Relaxed structures: Si0.125Ge0.875/Si0.15625Ge0.84375 on Si0.375Ge0.625(001)

Each layer is strained to the substrate's lattice, and an alloy is one quasirandom cell.

Bulk Si0.15625Ge0.84375, strained in its (001) plane (27 Ge and 5 Si atoms), relaxed in r2SCAN+rVV10:
32
Lattice="7.8743 0 0 0 7.8743 0 0 0 11.2903" pbc="T T T"
Ge 3.941 0.004 0.711
Si 7.869 0.009 0.719
Ge 3.942 3.933 0.711
Ge 7.869 3.929 0.718
Ge 1.941 0.006 2.105
Ge 5.933 0.032 2.129
Ge 1.968 3.932 2.129
Ge 5.906 3.905 2.153
Ge 1.955 5.911 3.534
Ge 5.919 5.911 3.534
Ge 1.984 1.963 3.558
Si 5.893 1.964 3.556
Si 3.964 1.964 4.911
Ge 3.938 5.91 4.933
Ge 7.847 1.968 4.962
Ge 7.873 5.906 4.987
Ge 3.942 0.031 6.322
Si 7.87 0.005 6.344
Ge 3.942 3.906 6.322
Si 7.871 3.932 6.345
Ge 1.944 0.008 7.727
Ge 5.93 0.004 7.733
Ge 1.941 3.929 7.733
Ge 5.935 3.933 7.739
Ge 1.955 1.964 9.167
Ge 5.919 1.964 9.167
Ge 1.959 5.91 9.161
Ge 5.915 5.91 9.161
Ge 0 1.941 10.609
Ge 3.937 1.968 10.571
Ge 3.941 5.906 10.577
Ge 7.87 5.934 10.615

A superlattice of the two layers (81 Ge and 15 Si atoms), relaxed in r2SCAN:
96
Lattice="7.8743 0 0 0 7.8743 0 0 0 33.9159" pbc="T T T"
Si 0.022 0.013 0.74
Ge 3.915 0.033 0.706
Ge 3.942 3.905 0.668
Ge 7.871 3.924 0.717
Si 1.953 0.016 2.095
Ge 5.924 0.01 2.104
Ge 1.983 3.921 2.114
Ge 5.892 3.927 2.124
Ge 1.994 1.936 3.532
Ge 1.97 5.937 3.491
Ge 5.903 5.911 3.526
Ge 5.88 1.963 3.557
Ge 0.004 1.966 4.946
Si 3.932 1.961 4.943
Ge 0.006 5.909 4.943
Ge 3.93 5.914 4.939
Ge 3.935 0.028 6.346
Ge 3.931 3.91 6.341
Ge 0.001 0.005 6.375
Ge 0.005 3.933 6.37
Ge 1.977 0.01 7.787
Ge 5.896 0.009 7.785
Ge 1.973 3.928 7.793
Ge 5.901 3.929 7.791
Ge 1.993 1.965 9.234
Ge 5.882 1.961 9.239
Ge 1.969 5.91 9.202
Ge 5.905 5.914 9.208
Ge 0.005 1.938 10.649
Si 3.933 1.965 10.628
Ge 0.005 5.937 10.648
Ge 3.933 5.91 10.625
Ge 3.909 0.026 12.035
Ge 0 3.933 12.044
Ge 3.936 3.911 12.019
Si 0.026 0.004 12.062
Si 1.95 0.007 13.429
Ge 5.925 0.009 13.425
Ge 1.973 3.929 13.46
Ge 5.899 3.927 13.458
Ge 1.963 5.942 14.842
Ge 1.989 1.93 14.863
Ge 5.883 1.957 14.887
Ge 5.908 5.916 14.856
Ge 0.004 1.937 16.285
Si 3.931 1.955 16.264
Ge 3.937 5.919 16.27
Ge 7.873 5.936 16.296
Ge 3.941 0.031 17.679
Si 7.869 0.011 17.694
Ge 0 3.926 17.685
Ge 3.935 3.907 17.657
Ge 1.941 0.011 19.076
Ge 5.932 0.037 19.099
Ge 1.972 3.927 19.097
Ge 5.9 3.901 19.111
Ge 1.984 1.964 20.532
Si 5.892 1.966 20.528
Ge 1.958 5.91 20.499
Ge 5.916 5.909 20.497
Si 3.964 1.966 21.886
Ge 7.847 1.97 21.936
Ge 3.938 5.909 21.903
Ge 7.873 5.905 21.952
Ge 3.943 0.031 23.295
Si 7.87 0.004 23.316
Ge 3.943 3.907 23.297
Si 7.871 3.934 23.318
Ge 1.945 0.008 24.702
Ge 5.931 0.003 24.708
Ge 1.94 3.929 24.708
Ge 5.936 3.934 24.715
Ge 1.955 1.965 26.144
Ge 5.92 1.965 26.143
Ge 1.959 5.909 26.139
Ge 5.916 5.909 26.138
Ge 3.938 1.97 27.549
Ge 7.873 1.941 27.588
Ge 3.943 5.904 27.554
Ge 7.869 5.932 27.595
Ge 3.942 0.003 28.976
Si 7.87 0.008 28.988
Ge 3.944 3.934 28.987
Ge 7.867 3.928 28.995
Ge 1.944 0.005 30.372
Ge 5.931 0.032 30.396
Ge 1.968 3.932 30.405
Ge 5.906 3.906 30.44
Ge 1.989 1.958 31.825
Si 5.889 1.952 31.834
Ge 1.958 5.916 31.806
Ge 5.918 5.922 31.816
Ge 7.853 1.937 33.223
Si 3.96 1.954 33.19
Ge 3.934 5.919 33.213
Ge 0.005 5.937 33.261
